Relaxed structures from a DFT study of the aqueous cleavage of the Si-Si bond of SiH2(OH)-SiH2BH3⁻ (a cluster model of boron-doped silicon) by HF; 3 further explicit waters

They can include metastable forms and fragments. Learned potentials proposed many of the starting structures.

The reactants' complex (1 B, 1 F, 15 H, 4 O and 2 Si atoms, charge -1, singlet), relaxed in B3LYP-D4 in a continuum of water:
23
pbc="F F F"
B -0.648 -1.475 1.696
Si 1.253 -0.839 1.951
Si 2.337 -0.033 0.025
O 1.373 0.967 -0.923
F -2.805 1.521 -0.553
O -2.122 -0.697 -1.086
O -0.139 -0.259 -2.819
O -0.428 2.49 0.369
H -1.362 -0.482 1.54
H -0.698 -2.202 0.696
H -1.02 -2.106 2.689
H 2.241 -1.88 2.411
H 1.435 0.253 2.97
H 2.707 -1.148 -0.896
H 3.616 0.69 0.31
H 0.723 1.554 -0.45
H -1.389 -0.613 -1.762
H -1.693 -1.06 -0.277
H -2.516 0.533 -0.791
H 0.334 -1.052 -3.114
H 0.477 0.192 -2.185
H -0.357 3.431 0.148
H -1.318 2.217 0.052

The products' complex (1 B, 1 F, 15 H, 4 O and 2 Si atoms, charge -1, singlet), relaxed in B3LYP-D4 in a continuum of water:
23
pbc="F F F"
B 2.138 -0.9 0.545
Si 2.284 0.484 -0.908
Si -1.116 -1.919 -1.407
O -1.771 -0.855 -0.363
F -2.248 -2.326 -2.511
O -0.68 -0.317 2.18
O -1.757 1.732 -0.806
O -1.222 2.338 1.8
H 3.202 -1.526 0.614
H 1.937 -0.33 1.628
H 1.211 -1.674 0.289
H 2.596 -0.051 -2.279
H 1.065 1.33 -1.156
H -0.802 -3.163 -0.688
H -0.012 -1.35 -2.198
H -1.79 0.13 -0.583
H -0.919 1.9 -1.269
H 0.27 -0.424 1.962
H -1.024 1.397 2.044
H 3.36 1.518 -0.704
H -1.129 -0.621 1.361
H -1.593 2.047 0.121
H -1.998 2.581 2.327

An intermediate (1 B, 1 F, 15 H, 4 O and 2 Si atoms, charge -1, singlet), relaxed in B3LYP-D4 in a continuum of water:
23
pbc="F F F"
B 1.503 -0.402 1.7
Si 0.84 -1.752 0.337
Si -0.491 -1.022 -1.471
O -2.108 -1.341 -0.686
F 1.132 -0.371 -2.311
O 1.156 2.082 -1.413
O -0.178 1.994 0.756
O -2.487 0.966 0.554
H 2.168 0.472 1.136
H 2.189 -0.962 2.561
H 0.529 0.112 2.275
H 0.017 -2.85 0.972
H 1.965 -2.531 -0.297
H -0.667 -1.946 -2.632
H -0.968 0.362 -1.735
H -1.139 1.598 0.636
H -2.137 -2.144 -0.145
H 1.217 1.159 -1.791
H 2.065 2.334 -1.189
H 0.317 1.318 1.304
H 0.33 2.044 -0.152
H -2.843 0.834 1.446
H -2.409 0.046 0.147
